Relaxed structures: C2/c Nb2O5(100) on P63/mmc WS2(0001)

2 cells of Nb2O5(100) on 6 of WS2(0001), with [001] along [1-100]; the film is strained by −1.1% and −2.4% in the plane and +1.3% along its normal. The learned potential PET-MAD placed the film on the substrate, for up to three pairs of terminations. DFT then relaxed up to 6 Å on each side of the interface, with the rest of the substrate held and the rest of the film rigid, and the same atoms of each slab alone.

The interface (24 Nb, 60 O, 48 S and 24 W atoms), relaxed in r2SCAN+rVV10:
156
Lattice="0 5.4861 0 -9.5022 0 0 0 0 56" pbc="T T F"
S -7.917 0.913 7.039
S -4.75 0.913 7.039
S -1.582 0.913 7.039
S -9.501 3.656 7.039
S -6.334 3.656 7.039
S -3.166 3.656 7.039
W -6.335 1.827 8.601
W -3.168 1.827 8.601
W -0.001 1.827 8.601
W -7.919 4.57 8.601
W -4.752 4.57 8.601
W -1.584 4.57 8.601
S -7.918 0.914 10.163
S -4.751 0.914 10.163
S -1.584 0.914 10.163
S -6.335 3.657 10.163
S -3.167 3.657 10.163
S 0 3.657 10.163
S -6.335 1.829 13.215
S -3.167 1.829 13.215
S 0 1.829 13.215
S -7.918 4.572 13.215
S -4.751 4.572 13.215
S -1.584 4.572 13.215
W -7.918 0.914 14.777
W -4.751 0.914 14.777
W -1.584 0.914 14.777
W -6.335 3.657 14.777
W -3.167 3.657 14.777
W 0 3.657 14.777
S -6.335 1.829 16.339
S -3.167 1.829 16.339
S 0 1.829 16.339
S -7.918 4.572 16.339
S -4.751 4.572 16.339
S -1.584 4.572 16.339
S -7.918 0.914 19.425
S -4.751 0.914 19.425
S -1.584 0.914 19.425
S -6.335 3.657 19.425
S -3.167 3.657 19.425
S 0 3.657 19.425
W -6.335 1.829 20.987
W -3.167 1.829 20.987
W 0 1.829 20.987
W -7.918 4.572 20.987
W -4.751 4.572 20.987
W -1.584 4.572 20.987
S -7.918 0.914 22.549
S -4.751 0.914 22.549
S -1.584 0.914 22.549
S -6.335 3.657 22.549
S -3.167 3.657 22.549
S 0 3.657 22.549
S -7.917 2.713 25.634
S -1.589 2.711 25.649
S -6.327 5.454 25.649
S 0 5.456 25.634
S -4.745 2.724 25.657
S -3.171 5.467 25.658
W -9.499 1.798 27.2
W -6.338 1.799 27.2
W -3.165 1.806 27.225
W -7.92 4.541 27.2
W -4.751 4.549 27.225
W -1.578 4.542 27.201
S -7.913 2.711 28.753
S -4.773 2.718 28.769
S -1.566 2.719 28.786
S -6.35 5.462 28.786
S -3.144 5.461 28.769
S -0.003 5.454 28.752
O -4.199 1.229 31.38
O -8.973 1.279 31.372
O -8.46 4.021 31.372
O -3.734 3.972 31.38
Nb -7.669 0.141 32.179
Nb -2.92 0.145 32.19
O -6.545 1.669 32.153
Nb -5.014 2.888 32.193
Nb -0.265 2.884 32.179
O -1.387 4.412 32.151
O -1.798 1.668 32.319
O -6.134 4.412 32.322
O -8.274 0.007 33.968
O -4.409 2.704 33.978
O -9.164 2.751 33.968
O -3.524 5.447 33.977
O -6.049 0.788 35.3
O -1.296 0.791 35.294
O -6.637 3.535 35.294
O -1.884 3.532 35.299
Nb -5.103 2.28 35.697
Nb -0.35 2.283 35.687
Nb -7.583 5.027 35.685
Nb -2.83 5.024 35.694
O -8.36 1.382 36.541
O -3.607 1.377 36.543
O -9.076 4.127 36.54
O -4.326 4.122 36.542
O -5.982 2.4 37.624
O -1.231 2.4 37.624
O -6.703 5.143 37.63
O -1.952 5.143 37.63
Nb -7.484 1.499 38.472
Nb -2.733 1.499 38.472
Nb -5.199 4.244 38.47
Nb -0.448 4.244 38.47
O -9.031 0.266 38.857
O -4.28 0.266 38.857
O -8.402 3.01 38.852
O -3.651 3.01 38.852
O -6.817 1.069 40.208
O -2.066 1.069 40.208
O -5.867 3.807 40.205
O -1.116 3.807 40.205
O -9.036 1.861 41.559
O -4.285 1.861 41.559
O -8.399 4.604 41.559
O -3.647 4.604 41.559
Nb -7.487 0.633 41.944
Nb -2.736 0.633 41.944
Nb -5.197 3.376 41.939
Nb -0.446 3.376 41.939
O -6.705 2.48 42.783
O -1.954 2.48 42.783
O -5.982 5.216 42.784
O -1.231 5.216 42.784
O -8.357 0.759 43.873
O -3.606 0.759 43.873
O -9.079 3.502 43.879
O -4.328 3.502 43.879
Nb -7.575 2.615 44.713
Nb -2.824 2.615 44.713
Nb -5.105 5.356 44.713
Nb -0.354 5.356 44.713
O -6.048 1.353 45.113
O -1.297 1.353 45.113
O -6.636 4.098 45.118
O -1.885 4.098 45.118
O -8.268 2.177 46.447
O -3.517 2.177 46.447
O -9.169 4.921 46.447
O -4.418 4.921 46.447
O -6.533 0.469 48.201
O -1.782 0.469 48.201
Nb -7.679 2.066 48.23
Nb -2.928 2.066 48.23
O -6.149 3.212 48.199
O -1.398 3.212 48.199
Nb -5.018 4.806 48.228
Nb -0.267 4.806 48.228
O -8.895 0.82 49.08
O -4.144 0.82 49.08
O -8.537 3.563 49.081
O -3.786 3.563 49.081

The strained slab of C2/c Nb2O5(100) alone (24 Nb and 60 O atoms), relaxed in r2SCAN+rVV10:
84
Lattice="0 5.4861 0 -9.5022 0 0 0 0 32" pbc="T T F"
O -4.127 1.244 7.143
O -8.962 1.291 7.165
O -8.461 4.031 7.164
O -3.789 3.984 7.152
O -6.506 1.612 7.9
O -1.409 4.366 7.908
Nb -7.683 0.116 7.986
Nb -2.922 0.13 7.998
Nb -5.015 2.875 8.001
Nb -0.256 2.861 7.994
O -1.765 1.627 8.191
O -6.158 4.367 8.192
O -8.282 0.009 9.778
O -4.401 2.671 9.783
O -9.151 2.753 9.783
O -3.535 5.416 9.782
O -6.054 0.784 11.115
O -1.301 0.788 11.106
O -6.632 3.532 11.106
O -1.88 3.529 11.114
Nb -5.101 2.274 11.507
Nb -0.351 2.277 11.5
Nb -7.583 5.021 11.496
Nb -2.832 5.018 11.505
O -8.362 1.374 12.351
O -3.608 1.368 12.352
O -9.074 4.119 12.351
O -4.325 4.113 12.351
O -5.982 2.391 13.437
O -1.231 2.391 13.437
O -6.703 5.133 13.442
O -1.952 5.133 13.442
Nb -7.484 1.49 14.284
Nb -2.733 1.49 14.284
Nb -5.199 4.235 14.282
Nb -0.448 4.235 14.282
O -9.031 0.257 14.67
O -4.28 0.257 14.67
O -8.402 3.001 14.665
O -3.651 3.001 14.665
O -6.817 1.059 16.02
O -2.066 1.059 16.02
O -5.867 3.798 16.017
O -1.116 3.798 16.017
O -9.036 1.852 17.371
O -4.285 1.852 17.371
O -8.399 4.595 17.371
O -3.647 4.595 17.371
Nb -7.487 0.624 17.757
Nb -2.736 0.624 17.757
Nb -5.197 3.366 17.752
Nb -0.446 3.366 17.752
O -6.705 2.471 18.596
O -1.954 2.471 18.596
O -5.982 5.207 18.596
O -1.231 5.207 18.596
O -8.357 0.75 19.685
O -3.606 0.75 19.685
O -9.079 3.493 19.691
O -4.328 3.493 19.691
Nb -7.575 2.606 20.525
Nb -2.824 2.606 20.525
Nb -5.105 5.347 20.525
Nb -0.354 5.347 20.525
O -6.048 1.344 20.925
O -1.297 1.344 20.925
O -6.636 4.089 20.93
O -1.885 4.089 20.93
O -8.268 2.168 22.259
O -3.517 2.168 22.259
O -9.169 4.912 22.26
O -4.418 4.912 22.26
O -6.533 0.46 24.013
O -1.782 0.46 24.013
Nb -7.679 2.057 24.042
Nb -2.928 2.057 24.042
O -6.149 3.203 24.012
O -1.398 3.203 24.012
Nb -5.018 4.797 24.041
Nb -0.267 4.797 24.041
O -8.895 0.811 24.892
O -4.144 0.811 24.892
O -8.537 3.554 24.893
O -3.786 3.554 24.893
